Relaxed crystal structures

CdZnGe2N4 (I-4), relaxed in r2SCAN:
{"group": "I-4", "cell": {"a": 4.738, "c": 8.736}, "sites": [["Zn", "2a", 0, 0, 0], ["Cd", "2c", 0, 0.5, 0.25], ["Ge", "2b", 0, 0, 0.5], ["Ge", "2d", 0, 0.5, 0.75], ["N", "8g", 0.2641, 0.1999, 0.3822]]}

CuGaGe2N4 (I-4), relaxed in r2SCAN:
{"group": "I-4", "cell": {"a": 4.502, "c": 8.822}, "sites": [["Cu", "2a", 0, 0, 0], ["Ga", "2c", 0, 0.5, 0.25], ["Ge", "2b", 0, 0, 0.5], ["Ge", "2d", 0, 0.5, 0.75], ["N", "8g", 0.2381, 0.2234, 0.3703]]}

CaGeN2 (I-42d), relaxed in PBEsol:
{"group": "I-42d", "cell": {"a": 5.416, "c": 7.103}, "sites": [["Ge", "4a", 0, 0, 0], ["Ca", "4b", 0, 0, 0.5], ["N", "8d", 0.1737, 0.25, 0.125]]}

Ca2SnGeN4 (I-4), relaxed in PBEsol:
{"group": "I-4", "cell": {"a": 5.531, "c": 7.458}, "sites": [["Ca", "2a", 0, 0, 0], ["Ca", "2c", 0, 0.5, 0.25], ["Ge", "2b", 0, 0, 0.5], ["Sn", "2d", 0, 0.5, 0.75], ["N", "8g", 0.2334, 0.1904, 0.3831]]}

Ca2GeSiN4 (I-4), relaxed in PBEsol:
{"group": "I-4", "cell": {"a": 5.326, "c": 7.009}, "sites": [["Ca", "2a", 0, 0, 0], ["Ca", "2c", 0, 0.5, 0.25], ["Si", "2b", 0, 0, 0.5], ["Ge", "2d", 0, 0.5, 0.75], ["N", "8g", 0.2404, 0.1627, 0.3799]]}

CaCdGe2N4 (I-4), relaxed in r2SCAN:
{"group": "I-4", "cell": {"a": 5.166, "c": 7.982}, "sites": [["Ca", "2a", 0, 0, 0], ["Cd", "2c", 0, 0.5, 0.25], ["Ge", "2b", 0, 0, 0.5], ["Ge", "2d", 0, 0.5, 0.75], ["N", "8g", 0.2449, 0.176, 0.3721]]}

Hf2GeN4 (Fd-3m), relaxed in PBEsol:
{"group": "Fd-3m", "origin": 2, "cell": {"a": 8.773}, "sites": [["Ge", "8a", 0.125, 0.125, 0.125], ["Hf", "16d", 0.5, 0.5, 0.5], ["N", "32e", 0.2519, 0.2519, 0.2519]]}

MgGa2GeN4 (P-42m), relaxed in r2SCAN:
{"group": "P-42m", "cell": {"a": 4.559, "c": 4.431}, "sites": [["Mg", "1a", 0, 0, 0], ["Ge", "1d", 0.5, 0.5, 0], ["Ga", "2f", 0.5, 0, 0.5], ["N", "4n", 0.2631, 0.2631, 0.2501]]}
